Relaxed crystal structures

LiSn4Te7 (P-3m1), relaxed in r2SCAN+rVV10:
{"group": "P-3m1", "cell": {"a": 4.195, "c": 23.879}, "sites": [["Li", "1a", 0, 0, 0], ["Sn", "2d", "1/3", "2/3", 0.1494], ["Sn", "2d", "1/3", "2/3", 0.4172], ["Te", "1b", 0, 0, 0.5], ["Te", "2c", 0, 0, 0.2203], ["Te", "2d", "1/3", "2/3", 0.653], ["Te", "2d", "1/3", "2/3", 0.9287]]}
